Relaxed surfaces of TaNb2O6 (P21/c)

Miller indices refer to the conventional cell with roughly a = 5.0 Å, b = 14.6 Å, c = 5.8 Å, beta = 92.0°. A slab's termination, or an adsorbate's site, needn't be the most stable one. Unless it was free, the lattice is the bulk crystal's, which may come from another functional.

A (100) slab (32 Nb, 96 O and 16 Ta atoms), relaxed in r2SCAN:
144
Lattice="5.7614 0 0 0 14.5755 0 0 0 34.4355" pbc="T T F"
O 0.054 8.32 7.286
O 2.934 13.543 7.286
O 2.924 8.51 7.792
O 0.043 13.354 7.792
O 0.055 3.644 7.859
O 2.936 3.644 7.859
Nb 4.721 9.501 8.424
Nb 1.841 12.362 8.424
Ta 1.407 7.746 8.488
Ta 4.288 14.117 8.488
Nb 1.698 2.553 8.625
Nb 4.578 4.735 8.625
O 0.507 10.883 8.833
O 3.387 10.98 8.833
O 0.229 1.08 9.243
O 3.224 1.201 9.155
O 0.344 6.087 9.155
O 3.11 6.208 9.243
O 4.549 8.389 10.133
O 1.668 13.474 10.133
O 1.584 3.626 10.328
O 4.464 3.662 10.328
O 1.811 8.407 10.306
O 4.692 13.457 10.306
Nb 0.327 9.794 10.576
Nb 3.207 12.069 10.576
Ta 0.425 0.105 10.898
Nb 3.12 2.354 10.868
Nb 0.239 4.933 10.868
Ta 3.306 7.183 10.898
O 4.595 10.686 11.537
O 1.714 11.177 11.537
O 4.543 1.074 11.773
O 1.649 1.317 11.822
O 4.529 5.971 11.822
O 1.663 6.214 11.773
O 0.22 8.593 12.513
O 3.101 13.27 12.513
O 3.074 8.231 12.65
O 0.193 13.633 12.65
O 2.999 3.436 12.757
O 0.119 3.852 12.757
Ta 1.378 7.363 13.378
Nb 4.455 9.666 13.442
Nb 1.575 12.198 13.442
Ta 4.259 14.501 13.378
Nb 1.516 2.494 13.652
Nb 4.397 4.794 13.652
O 3.087 10.897 14.045
O 0.206 10.966 14.045
O 3.009 1.126 14.243
O 0.128 6.162 14.243
O 5.76 1.125 14.351
O 2.88 6.163 14.351
O 1.559 8.385 15.067
O 4.322 8.421 15.143
O 1.441 13.442 15.143
O 4.44 13.479 15.067
O 4.234 3.617 15.326
O 1.353 3.671 15.326
Nb 0.042 9.797 15.732
Nb 2.922 12.067 15.732
Nb 2.851 2.385 15.899
Nb 5.732 4.903 15.899
Ta 0.202 0.051 16
Ta 3.083 7.237 16
O 4.349 10.749 16.612
O 1.469 11.115 16.612
O 4.268 1.006 16.795
O 1.387 6.282 16.795
O 1.333 1.308 16.897
O 4.214 5.979 16.897
O 5.713 8.597 17.541
O 2.832 13.267 17.541
O 2.779 8.294 17.642
O 5.66 13.569 17.642
O 2.697 3.46 17.825
O 5.578 3.827 17.825
Ta 1.083 7.339 18.438
Ta 3.963 14.525 18.438
Nb 4.195 9.673 18.538
Nb 1.314 12.19 18.538
Nb 1.243 2.509 18.705
Nb 4.124 4.779 18.705
O 2.813 10.905 19.111
O 5.693 10.958 19.111
O 2.724 1.133 19.294
O 5.605 6.155 19.294
O 5.486 1.096 19.37
O 2.606 6.192 19.37
O 1.286 8.413 20.087
O 4.167 13.451 20.087
O 4.038 8.413 20.194
O 1.157 13.45 20.194
O 3.96 3.608 20.392
O 1.08 3.679 20.392
Nb 5.53 9.781 20.785
Nb 2.65 12.082 20.785
Nb 2.591 2.378 20.994
Nb 5.471 4.91 20.994
Ta 5.668 0.075 21.059
Ta 2.787 7.213 21.059
O 4.047 10.724 21.68
O 1.166 11.14 21.68
O 3.972 0.943 21.787
O 1.092 6.345 21.787
O 1.064 1.306 21.925
O 3.945 5.982 21.925
O 5.397 8.604 22.615
O 2.517 13.259 22.615
O 2.503 8.362 22.664
O 5.384 13.502 22.664
O 2.451 3.399 22.9
O 5.332 3.889 22.9
Ta 0.86 7.393 23.539
Ta 3.74 14.471 23.539
Nb 3.926 9.642 23.569
Nb 1.046 12.221 23.569
Nb 0.958 2.507 23.861
Nb 3.839 4.781 23.861
O 5.235 1.119 24.132
O 2.354 6.169 24.132
O 2.582 10.95 24.109
O 5.462 10.913 24.109
O 2.497 1.102 24.304
O 5.378 6.186 24.304
O 1.055 8.368 25.195
O 3.936 13.496 25.195
O 3.822 8.488 25.283
O 0.941 13.375 25.283
O 0.778 3.595 25.604
O 3.659 3.693 25.604
Nb 5.348 9.84 25.812
Nb 2.468 12.023 25.812
Ta 5.639 0.458 25.949
Ta 2.758 6.829 25.949
Nb 2.325 2.213 26.013
Nb 5.205 5.075 26.013
O 4.122 1.222 26.646
O 1.241 6.066 26.646
O 1.229 10.932 26.578
O 4.11 10.932 26.578
O 1.231 1.032 27.151
O 4.112 6.256 27.151

A (001) slab (32 Nb, 96 O and 16 Ta atoms), relaxed in r2SCAN:
144
Lattice="10.1398 0 0 0 14.5755 0 0 0 25.1614" pbc="T T F"
O 1.891 7.075 6.344
O 6.96 7.075 6.344
O 4.605 8.67 7.408
O 9.675 8.67 7.408
O 4.96 3.579 7.52
O 10.03 3.579 7.52
O 4.772 13.55 7.477
O 9.842 13.55 7.477
O 2.894 11.215 7.568
O 7.964 11.215 7.568
O 2.835 1.338 7.683
O 7.904 1.338 7.683
Nb 1.407 12.249 7.749
Nb 6.477 12.249 7.749
Ta 1.055 7.615 7.763
Ta 6.124 7.616 7.763
Nb 1.335 2.6 8.256
Nb 6.405 2.6 8.256
Ta 3.812 0.043 8.641
Ta 8.882 0.043 8.641
O 0.617 6.104 8.87
O 5.687 6.104 8.87
O 2.193 8.669 8.86
O 7.263 8.669 8.86
Nb 3.937 9.838 8.886
Nb 9.007 9.838 8.886
O 0.511 11.038 8.894
O 5.581 11.038 8.894
Nb 4.302 4.689 9.005
Nb 9.372 4.689 9.005
O 2.138 13.596 8.997
O 7.208 13.596 8.997
O 0.322 1.133 9.125
O 5.392 1.134 9.125
O 2.428 3.909 9.074
O 7.498 3.909 9.074
O 4.625 13.522 10.287
O 9.695 13.522 10.287
O 2.823 1.066 10.429
O 7.893 1.066 10.429
O 3.004 5.996 10.376
O 8.074 5.996 10.376
O 4.494 8.438 10.405
O 9.564 8.438 10.405
Nb 1.108 9.695 10.374
Nb 6.178 9.695 10.373
O 2.994 10.776 10.375
O 8.064 10.776 10.375
Nb 1.193 4.801 10.536
Nb 6.263 4.801 10.536
O 4.489 3.608 10.688
O 9.559 3.608 10.688
Ta 1.231 14.563 10.694
Ta 6.3 14.563 10.694
Ta 3.63 7.253 11.632
Ta 8.7 7.253 11.632
O 0.429 10.905 11.715
O 5.499 10.905 11.714
O 1.955 8.291 11.846
O 7.024 8.291 11.846
Nb 3.863 12.112 11.751
Nb 8.933 12.112 11.751
O 2.063 13.286 11.805
O 7.133 13.286 11.805
O 0.313 1.107 11.89
O 5.383 1.107 11.89
Nb 3.733 2.413 11.927
Nb 8.803 2.413 11.927
O 1.831 3.435 11.943
O 6.901 3.435 11.943
O 0.253 6.196 11.909
O 5.322 6.196 11.909
O 2.875 11.14 13.219
O 7.945 11.14 13.219
Nb 0.973 12.163 13.235
Nb 6.043 12.163 13.235
O 2.752 6.284 13.315
O 7.821 6.284 13.315
O 4.453 8.38 13.253
O 9.523 8.38 13.253
O 4.393 13.469 13.271
O 9.463 13.469 13.271
O 2.643 1.29 13.357
O 7.713 1.29 13.357
Nb 0.843 2.464 13.411
Nb 5.913 2.464 13.411
O 4.277 3.671 13.447
O 9.347 3.671 13.447
Ta 1.076 7.322 13.53
Ta 6.146 7.322 13.53
Ta 3.475 0.013 14.467
Ta 8.545 0.013 14.467
O 0.217 10.967 14.474
O 5.287 10.967 14.473
Nb 3.513 9.775 14.625
Nb 8.583 9.775 14.625
O 1.883 13.509 14.733
O 6.953 13.509 14.733
O 1.712 3.8 14.787
O 6.782 3.8 14.787
Nb 3.598 4.881 14.788
Nb 8.668 4.881 14.788
O 0.212 6.138 14.756
O 5.282 6.138 14.756
O 1.702 8.58 14.785
O 6.772 8.58 14.786
O 0.081 1.054 14.874
O 5.151 1.054 14.874
O 4.384 13.442 16.036
O 9.454 13.442 16.036
O 2.278 10.666 16.087
O 7.348 10.667 16.087
O 2.568 0.979 16.164
O 7.638 0.979 16.164
Nb 0.404 9.887 16.157
Nb 5.474 9.887 16.157
O 4.195 3.537 16.268
O 9.265 3.537 16.268
Nb 0.769 4.738 16.275
Nb 5.839 4.738 16.275
O 2.513 5.907 16.301
O 7.583 5.907 16.301
O 4.089 8.472 16.291
O 9.159 8.472 16.291
Ta 0.894 14.532 16.52
Ta 5.964 14.532 16.52
Nb 3.371 11.975 16.906
Nb 8.441 11.975 16.906
Nb 3.299 2.326 17.413
Nb 8.369 2.326 17.413
Ta 3.652 6.96 17.399
Ta 8.721 6.96 17.399
O 1.872 13.238 17.479
O 6.941 13.238 17.478
O 1.812 3.361 17.593
O 6.882 3.361 17.593
O 4.816 10.997 17.642
O 9.886 10.997 17.642
O 5.004 1.026 17.684
O 10.074 1.026 17.684
O 0.101 5.905 17.754
O 5.171 5.905 17.753
O 2.816 7.5 18.818
O 7.885 7.5 18.818

A (011) slab (32 Nb, 96 O and 16 Ta atoms), relaxed in r2SCAN with the first 54 atoms held:
144
Lattice="10.1398 0 0 0.3638 15.6686 0 0 0 25.1957" pbc="T T F"
O 0.517 6.001 10.607
O 5.587 6.001 10.607
O 3.257 11.166 11.008
O 8.327 11.166 11.008
O 4.413 3.043 11.155
O 9.483 3.043 11.155
O 0.335 0.262 11.433
O 5.405 0.262 11.433
O 2.232 8.285 11.45
O 7.302 8.285 11.45
Nb 1.338 12.14 11.439
Nb 6.408 12.14 11.439
Nb 1.025 4.164 11.52
Nb 6.095 4.164 11.52
Nb 4.045 9.394 11.886
Nb 9.114 9.394 11.886
Nb 3.732 1.418 11.966
Nb 8.802 1.418 11.966
O 2.838 5.273 11.956
O 7.907 5.273 11.956
O 4.734 13.297 11.972
O 9.804 13.297 11.972
O 0.657 10.516 12.25
O 5.727 10.516 12.25
O 1.813 2.392 12.397
O 6.882 2.392 12.397
O 4.553 7.557 12.799
O 9.622 7.557 12.799
O 3.02 15.541 12.916
O 8.089 15.541 12.916
Nb 1.156 8.766 13.199
Nb 6.226 8.766 13.199
O 2.149 12.888 13.33
O 7.219 12.888 13.33
Nb 0.843 0.981 13.354
Nb 5.913 0.981 13.354
O 0.226 4.939 13.391
O 5.296 4.939 13.391
Ta 3.629 6.054 13.517
Ta 8.699 6.054 13.517
O 3.075 9.772 13.549
O 8.145 9.772 13.549
Ta 3.811 13.905 13.523
Ta 8.881 13.905 13.523
O 4.231 2.049 13.854
O 9.301 2.049 13.854
O 1.967 6.93 14.07
O 7.037 6.93 14.07
O 0.408 14.806 14.192
O 5.478 14.806 14.192
O 4.662 12.312 14.562
O 9.732 12.312 14.562
O 2.739 4.519 14.684
O 7.809 4.519 14.684
O 5.144 9.704 7.322
O 10.214 9.704 7.322
O 2.248 2.059 7.906
O 7.318 2.059 7.906
Nb 1.78 10.77 8.09
Nb 6.85 10.77 8.09
O 0.608 7.071 8.153
O 5.678 7.071 8.153
O 2.161 14.88 8.179
O 7.231 14.88 8.179
Ta 4.366 8.388 8.328
Ta 9.436 8.388 8.329
O 3.262 11.782 8.274
O 8.332 11.782 8.274
O 4.676 4.104 8.428
O 9.746 4.104 8.428
Ta 3.124 0.55 8.495
Ta 8.193 0.55 8.495
O 2.486 8.958 8.531
O 7.556 8.958 8.531
O 4.982 1.024 8.831
O 10.052 1.024 8.832
O 4.579 14.35 9.005
O 9.649 14.35 9.005
Nb 0.735 2.834 9.193
Nb 5.805 2.834 9.193
O 3.251 6.655 9.283
O 8.321 6.655 9.283
O 0.79 11.482 9.515
O 5.86 11.482 9.515
O 2.211 3.905 9.864
O 7.281 3.905 9.864
Ta 1.603 7.353 9.865
Ta 6.673 7.353 9.865
Ta 1.164 14.871 9.853
Ta 6.234 14.871 9.853
O 5.059 8.774 10.017
O 10.128 8.774 10.017
Nb 4.223 12.615 10.049
Nb 9.293 12.615 10.049
O 2.591 0.736 10.237
O 7.661 0.735 10.237
Nb 3.99 4.807 10.161
Nb 9.06 4.807 10.161
O 2.467 13.668 10.637
O 7.537 13.668 10.638
O 0.447 9.418 14.821
O 5.514 9.418 14.819
O 1.837 1.672 15.135
O 6.907 1.673 15.135
Ta 1.149 13.171 15.327
Ta 6.219 13.17 15.326
Ta 1.213 5.509 15.366
Ta 6.284 5.509 15.367
O 4.545 6.495 15.396
O 9.614 6.494 15.396
O 2.886 14.234 15.45
O 7.955 14.235 15.449
Nb 3.686 10.459 15.472
Nb 8.757 10.462 15.471
Nb 3.794 2.831 15.628
Nb 8.864 2.831 15.629
O 1.874 11.586 15.999
O 6.946 11.586 15.998
O 0.362 3.932 16.203
O 5.432 3.933 16.203
O 7.539 9.124 16.444
O 2.469 9.127 16.457
O 4.419 1.033 16.564
O 9.489 1.033 16.564
O 2.078 6.349 16.74
O 7.15 6.349 16.74
Nb 3.684 7.718 16.744
Nb 8.757 7.72 16.745
Nb 1.105 2.052 16.754
Nb 6.174 2.053 16.753
Nb 0.583 9.982 16.81
Nb 5.654 9.979 16.808
O 5.371 13.934 16.822
O 10.44 13.935 16.822
Nb 3.757 15.129 16.949
Nb 8.826 15.13 16.949
O 2.753 3.1 17.168
O 7.823 3.1 17.167
O 4.284 11.197 17.264
O 9.35 11.197 17.267
O 1.969 0.419 17.695
O 7.038 0.42 17.695
O 5.084 8.341 17.814
O 10.157 8.341 17.815

A (120) slab (32 Nb, 96 O and 16 Ta atoms), relaxed in r2SCAN:
144
Lattice="5.7614 0 0 -0.6403 17.744 0 0 0 32.0374" pbc="T T F"
O 3.631 13.413 7.349
O 3.439 10.688 7.798
O 0.125 8.092 8.062
Nb 1.959 0.389 8.247
O 1.696 2.304 8.446
Nb 4.375 9.103 8.369
O 3.001 7.735 8.454
O 1.374 5.259 8.711
Ta 3.142 12.408 8.678
O 4.683 2.245 8.784
O 4.548 4.847 8.943
Ta 0.39 3.711 8.965
O 2.912 17.29 8.96
O -0.073 17.282 9.203
O -0.186 14.576 9.266
Nb 1.482 7.236 9.399
O 1.305 12.14 9.597
Nb 4.166 15.856 9.612
O 2.732 14.296 9.661
Nb 3.448 1.577 10.038
O 1.301 9.16 10.137
O 4.362 12.008 10.128
O 4.24 9.186 10.349
Nb 0.096 10.604 10.331
Ta 1.014 13.979 10.599
O 0.25 3.733 10.802
Ta 4.175 5.136 10.762
O 2.869 6.466 10.848
O 3.146 3.464 10.859
O -0.065 6.486 10.935
O 1.785 1.188 11.199
Nb -0.206 17.299 11.31
O 4.637 0.825 11.457
Nb 2.771 8.472 11.513
O 1.239 15.744 11.467
O 4.012 15.831 11.609
O -0.171 13.426 12.027
O 2.431 13.442 12.081
Nb 1.644 3.083 12.295
O -0.292 10.682 12.279
O 2.567 10.428 12.391
Nb 4.006 12.13 12.376
O 4.434 5.09 12.78
O 1.453 5.087 12.908
Ta 0.167 6.487 12.936
O 1.253 8.09 12.851
O 4.213 7.808 13.001
Ta 2.768 15.175 12.969
O 0.225 2.393 13.408
O -0.331 17.337 13.445
O 3.142 2.376 13.482
Nb 4.494 0.995 13.682
O 2.474 17.074 13.696
Nb 1.162 10.113 13.754
Nb -0.446 13.392 14.141
O 1.064 14.965 14.123
Nb 2.959 4.307 14.193
O 0.957 12.011 14.417
O 3.814 12.027 14.408
O 3.877 14.903 14.49
O -0.109 6.632 14.864
Ta 3.95 7.905 14.933
Ta 0.818 16.797 14.884
O 2.848 6.333 14.963
O 2.68 9.328 14.971
O -0.311 9.334 15.097
Nb 0.032 2.414 15.457
O 1.492 4.013 15.451
O 4.389 3.742 15.638
Nb 2.484 11.331 15.633
O 1.584 0.878 15.67
O 4.3 0.974 15.77
O -0.459 16.34 16.267
Nb 1.356 5.983 16.404
O 5.212 13.572 16.4
O 2.256 16.436 16.367
O 2.348 13.301 16.586
Nb 3.809 14.9 16.581
O 4.152 7.979 16.941
O 1.16 7.985 17.066
Ta -0.109 9.409 17.105
O 0.992 10.98 17.074
Ta 3.022 0.517 17.153
O 3.949 10.681 17.173
O -0.036 2.41 17.547
O 0.027 5.287 17.63
O 2.884 5.302 17.62
Nb 0.882 13.006 17.845
O 2.776 2.349 17.914
Nb 4.286 3.922 17.896
O 1.367 0.24 18.341
Nb 2.679 7.2 18.284
Nb 5.108 16.319 18.355
O 0.698 14.938 18.555
O 3.615 14.921 18.629
O 3.531 17.721 18.592
O 5.389 9.505 19.037
Ta 1.072 2.138 19.069
Ta 3.674 10.827 19.101
O 2.387 12.226 19.129
O 2.587 9.223 19.186
O 5.168 12.224 19.257
O 1.273 6.886 19.646
Nb -0.165 5.184 19.662
Nb 2.197 14.231 19.742
O 4.133 6.632 19.759
O 1.409 3.871 19.956
O 4.011 3.888 20.01
O 5.589 1.482 20.429
Nb 1.069 8.842 20.524
O 2.601 1.57 20.57
O 4.965 16.489 20.58
Nb 4.047 0.014 20.727
O 2.055 16.126 20.838
O 3.905 10.828 21.103
O 0.971 10.848 21.19
O 3.591 13.58 21.236
O 0.694 13.849 21.178
Ta -0.335 12.178 21.275
Ta 2.827 3.334 21.438
Nb 3.744 6.71 21.706
O 5.362 8.128 21.689
O 5.24 5.306 21.91
O 2.54 8.154 21.9
Nb 0.392 15.737 22
Nb 5.436 1.458 22.425
O 1.108 3.017 22.376
O 2.535 5.174 22.441
Nb 2.358 10.078 22.638
O 3.913 0.032 22.834
O 4.027 2.738 22.772
O 0.928 0.023 23.077
O 5.053 12.467 23.095
Ta 3.45 13.603 23.073
O 2.466 12.055 23.326
O 4.919 15.069 23.254
Ta 0.698 4.906 23.36
O 0.839 9.579 23.583
O 2.144 15.009 23.591
Nb 5.227 8.211 23.668
Nb 1.881 16.925 23.79
O 3.716 9.222 23.975
O 0.401 6.626 24.239
O 0.21 3.901 24.688

A (100) slab (16 Nb, 48 O and 8 Ta atoms), relaxed in r2SCAN:
72
Lattice="5.7614 0 0 0 14.5755 0 0 0 24.316" pbc="T T F"
O 0.053 8.309 7.278
O 2.934 13.554 7.278
O 2.937 8.501 7.765
O 0.057 13.362 7.765
O 3.035 3.636 7.905
O 0.155 3.652 7.905
Nb 4.722 9.493 8.41
Nb 1.841 12.37 8.41
Ta 1.417 7.755 8.478
Ta 4.297 14.108 8.478
Nb 1.796 2.545 8.65
Nb 4.677 4.743 8.65
O 0.51 10.886 8.809
O 3.391 10.978 8.809
O 0.295 1.081 9.218
O 3.287 1.19 9.19
O 0.407 6.098 9.19
O 3.176 6.207 9.218
O 4.575 8.382 10.117
O 1.694 13.481 10.117
O 1.591 3.623 10.316
O 4.472 3.664 10.316
O 1.851 8.429 10.278
O 4.732 13.434 10.278
Nb 0.354 9.786 10.541
Nb 3.235 12.077 10.541
Ta 0.45 0.144 10.873
Ta 3.331 7.144 10.873
Nb 3.209 2.343 10.955
Nb 0.328 4.945 10.955
O 4.596 10.666 11.519
O 1.715 11.197 11.519
O 4.563 1.014 11.718
O 1.682 6.274 11.718
O 1.68 1.332 11.789
O 4.56 5.956 11.789
O 0.249 8.62 12.531
O 3.13 13.243 12.531
O 3.127 8.302 12.602
O 0.246 13.562 12.602
O 3.094 3.379 12.801
O 0.214 3.909 12.801
Ta 1.478 7.432 13.447
Nb 4.48 9.631 13.364
Nb 1.6 12.232 13.364
Ta 4.359 14.432 13.447
Nb 1.574 2.498 13.779
Nb 4.455 4.789 13.779
O 0.077 1.142 14.042
O 2.958 6.146 14.042
O 0.338 10.911 14.005
O 3.218 10.952 14.005
O 3.115 1.094 14.202
O 0.234 6.193 14.202
O 1.634 8.368 15.101
O 4.402 8.477 15.129
O 1.521 13.386 15.129
O 4.514 13.495 15.101
O 1.418 3.598 15.51
O 4.299 3.69 15.51
Nb 0.132 9.833 15.669
Nb 3.013 12.03 15.669
Ta 0.511 0.467 15.841
Ta 3.392 6.821 15.841
Nb 2.968 2.205 15.909
Nb 0.087 5.083 15.909
O 1.773 10.94 16.415
O 4.654 10.923 16.415
O 4.752 1.213 16.555
O 1.872 6.074 16.555
O 1.875 1.021 17.042
O 4.756 6.266 17.042

A (100) slab with H added as an adsorbate (1 H, 32 Nb, 96 O and 16 Ta atoms), relaxed in r2SCAN with the first 72 atoms held:
145
Lattice="11.5227 0 0 0 14.5755 0 0 0 24.316" pbc="T T F"
O 0.053 8.31 6.028
O 5.814 8.31 6.028
O 2.934 13.553 6.028
O 8.695 13.553 6.028
O 2.938 8.502 6.515
O 8.699 8.502 6.515
O 0.057 13.361 6.515
O 5.818 13.361 6.515
O 3.038 3.634 6.656
O 8.8 3.634 6.656
O 0.158 3.654 6.656
O 5.919 3.654 6.656
Ta 1.417 7.755 7.228
Ta 7.179 7.755 7.228
Nb 4.722 9.493 7.162
Nb 10.484 9.493 7.162
Nb 1.842 12.37 7.162
Nb 7.603 12.37 7.162
Ta 4.298 14.108 7.228
Ta 10.059 14.108 7.228
Nb 1.797 2.544 7.4
Nb 7.559 2.544 7.4
Nb 4.678 4.743 7.4
Nb 10.439 4.743 7.4
O 0.511 10.885 7.561
O 6.272 10.885 7.561
O 3.391 10.978 7.561
O 9.153 10.978 7.561
O 3.289 1.189 7.94
O 9.051 1.189 7.94
O 0.409 6.099 7.94
O 6.17 6.099 7.94
O 0.295 1.08 7.968
O 6.056 1.08 7.968
O 3.176 6.208 7.968
O 8.937 6.208 7.968
O 4.575 8.382 8.869
O 10.337 8.382 8.869
O 1.695 13.481 8.869
O 7.456 13.481 8.869
O 1.851 8.429 9.028
O 7.612 8.429 9.028
O 4.732 13.434 9.028
O 10.493 13.434 9.028
O 1.591 3.623 9.064
O 7.353 3.623 9.064
O 4.472 3.664 9.064
O 10.233 3.664 9.064
Nb 0.354 9.786 9.292
Nb 6.116 9.786 9.292
Nb 3.235 12.077 9.292
Nb 8.996 12.077 9.292
Ta 0.45 0.144 9.623
Ta 6.212 0.144 9.623
Ta 3.331 7.143 9.623
Ta 9.092 7.143 9.623
Nb 3.211 2.343 9.705
Nb 8.972 2.343 9.705
Nb 0.33 4.944 9.705
Nb 6.091 4.944 9.705
O 4.594 10.667 10.27
O 10.356 10.667 10.27
O 1.714 11.196 10.27
O 7.475 11.196 10.27
O 4.563 1.015 10.468
O 10.324 1.015 10.468
O 1.68 1.333 10.538
O 7.441 1.333 10.538
O 4.56 5.955 10.538
O 10.322 5.955 10.538
O 1.682 6.273 10.468
O 7.444 6.273 10.468
O 3.127 8.283 11.343
O 0.272 8.587 11.326
O 5.999 8.61 11.258
O 3.115 13.263 11.271
O 8.876 13.251 11.264
O 0.226 13.56 11.346
O 8.864 8.296 11.365
O 5.987 13.557 11.35
O 3.09 3.438 11.538
O 8.826 3.4 11.558
O 0.199 3.897 11.552
O 5.906 3.878 11.558
Nb 4.486 9.638 12.144
Nb 10.268 9.627 12.137
Nb 1.604 12.227 12.123
Nb 7.366 12.221 12.13
Ta 1.532 7.4 12.211
Ta 7.236 7.47 12.173
Ta 4.359 14.423 12.181
Ta 10.12 14.401 12.177
Nb 4.41 4.787 12.435
Nb 1.555 2.498 12.518
Nb 7.339 2.479 12.52
Nb 10.208 4.797 12.519
O 3.151 10.932 12.735
O 6.047 10.924 12.742
O 0.075 1.141 12.791
O 5.85 1.133 12.781
O 8.688 6.134 12.804
O 0.281 10.943 12.766
O 8.928 10.921 12.75
O 3.128 1.134 12.936
O 8.872 1.098 12.94
O 5.965 6.149 12.956
O 0.269 6.16 12.96
O 3.078 6.224 13.001
O 7.371 8.362 13.834
O 4.406 8.488 13.829
O 10.256 13.491 13.837
O 1.617 8.374 13.865
O 10.15 8.471 13.908
O 1.513 13.411 13.877
O 7.262 13.383 13.879
O 4.501 13.533 13.867
O 4.271 3.821 14.205
O 1.396 3.615 14.251
O 7.185 3.576 14.328
O 10.024 3.688 14.254
Nb 0.119 9.867 14.442
Nb 5.857 9.852 14.43
Nb 3.009 12.033 14.409
Nb 8.753 12.012 14.422
Ta 0.534 0.481 14.575
Ta 6.257 0.47 14.586
Nb 2.962 2.245 14.629
Nb 5.96 5.06 14.612
Ta 9.146 6.838 14.578
Nb 8.742 2.156 14.66
Nb 0.033 5.061 14.67
Ta 3.181 7.115 14.927
O 7.504 10.945 15.186
O 10.374 10.913 15.199
O 1.729 10.995 15.16
O 4.628 10.95 15.179
O 10.515 1.201 15.296
O 4.759 1.306 15.264
O 7.591 6.105 15.317
O 1.745 6.107 15.393
O 4.668 6.183 15.596
O 7.636 0.992 15.792
O 1.897 1.063 15.772
O 10.456 6.244 15.804
H 3.037 8.438 16.125

A (100) slab with H added as an adsorbate (1 H, 32 Nb, 96 O and 16 Ta atoms), relaxed in r2SCAN with the first 72 atoms held:
145
Lattice="11.5227 0 0 0 14.5755 0 0 0 24.316" pbc="T T F"
O 0.053 8.31 6.028
O 5.814 8.31 6.028
O 2.934 13.553 6.028
O 8.695 13.553 6.028
O 2.938 8.502 6.515
O 8.699 8.502 6.515
O 0.057 13.361 6.515
O 5.818 13.361 6.515
O 3.038 3.634 6.656
O 8.8 3.634 6.656
O 0.158 3.654 6.656
O 5.919 3.654 6.656
Ta 1.417 7.755 7.228
Ta 7.179 7.755 7.228
Nb 4.722 9.493 7.162
Nb 10.484 9.493 7.162
Nb 1.842 12.37 7.162
Nb 7.603 12.37 7.162
Ta 4.298 14.108 7.228
Ta 10.059 14.108 7.228
Nb 1.797 2.544 7.4
Nb 7.559 2.544 7.4
Nb 4.678 4.743 7.4
Nb 10.439 4.743 7.4
O 0.511 10.885 7.561
O 6.272 10.885 7.561
O 3.391 10.978 7.561
O 9.153 10.978 7.561
O 3.289 1.189 7.94
O 9.051 1.189 7.94
O 0.409 6.099 7.94
O 6.17 6.099 7.94
O 0.295 1.08 7.968
O 6.056 1.08 7.968
O 3.176 6.208 7.968
O 8.937 6.208 7.968
O 4.575 8.382 8.869
O 10.337 8.382 8.869
O 1.695 13.481 8.869
O 7.456 13.481 8.869
O 1.851 8.429 9.028
O 7.612 8.429 9.028
O 4.732 13.434 9.028
O 10.493 13.434 9.028
O 1.591 3.623 9.064
O 7.353 3.623 9.064
O 4.472 3.664 9.064
O 10.233 3.664 9.064
Nb 0.354 9.786 9.292
Nb 6.116 9.786 9.292
Nb 3.235 12.077 9.292
Nb 8.996 12.077 9.292
Ta 0.45 0.144 9.623
Ta 6.212 0.144 9.623
Ta 3.331 7.143 9.623
Ta 9.092 7.143 9.623
Nb 3.211 2.343 9.705
Nb 8.972 2.343 9.705
Nb 0.33 4.944 9.705
Nb 6.091 4.944 9.705
O 4.594 10.667 10.27
O 10.356 10.667 10.27
O 1.714 11.196 10.27
O 7.475 11.196 10.27
O 4.563 1.015 10.468
O 10.324 1.015 10.468
O 1.68 1.333 10.538
O 7.441 1.333 10.538
O 4.56 5.955 10.538
O 10.322 5.955 10.538
O 1.682 6.273 10.468
O 7.444 6.273 10.468
O 8.891 13.258 11.247
O 8.88 8.31 11.34
O 0.238 8.6 11.277
O 5.994 8.606 11.265
O 3.132 13.244 11.255
O 5.993 13.564 11.35
O 3.112 8.278 11.372
O 0.238 13.559 11.352
O 0.206 3.899 11.544
O 3.098 3.395 11.554
O 8.844 3.386 11.556
O 5.966 3.897 11.556
Nb 10.251 9.647 12.124
Nb 4.486 9.654 12.098
Nb 1.621 12.241 12.132
Nb 7.387 12.248 12.128
Ta 1.462 7.432 12.191
Ta 7.249 7.461 12.174
Ta 4.36 14.417 12.185
Ta 10.126 14.421 12.18
Nb 1.578 2.499 12.511
Nb 7.33 2.479 12.524
Nb 4.475 4.794 12.526
Nb 10.191 4.787 12.492
O 0.275 10.945 12.723
O 8.928 10.932 12.749
O 6.026 10.957 12.708
O 0.078 1.144 12.79
O 5.828 1.141 12.792
O 8.729 6.164 12.785
O 3.171 10.907 12.783
O 3.107 1.096 12.948
O 8.867 1.085 12.945
O 2.919 6.11 12.866
O 6.031 6.188 12.939
O 0.229 6.172 12.966
O 7.39 8.39 13.835
O 1.629 8.35 13.862
O 4.439 8.456 13.918
O 10.164 8.491 13.89
O 1.508 13.393 13.885
O 7.267 13.39 13.876
O 4.51 13.506 13.86
O 10.267 13.497 13.851
O 10.038 3.656 14.232
O 1.442 3.635 14.261
O 7.179 3.586 14.269
O 4.297 3.733 14.27
Nb 0.141 9.873 14.406
Nb 5.945 9.892 14.399
Nb 3.007 12.026 14.422
Nb 8.782 12.043 14.402
Ta 3.515 6.888 14.545
Ta 0.512 0.477 14.584
Ta 6.249 0.455 14.588
Nb 2.973 2.21 14.644
Nb 0.019 4.993 14.61
Nb 5.894 5.083 14.647
Ta 9.179 6.833 14.571
Nb 8.709 2.166 14.66
O 4.631 10.899 15.144
O 10.395 10.916 15.172
O 1.745 10.971 15.212
O 7.512 10.985 15.2
O 4.738 1.233 15.301
O 10.507 1.211 15.308
O 7.658 6.097 15.306
O 1.874 6.147 15.495
O 1.877 1.044 15.784
O 7.618 0.993 15.796
O 4.779 6.28 15.789
O 10.568 6.263 15.763
H 1.463 6.653 16.204
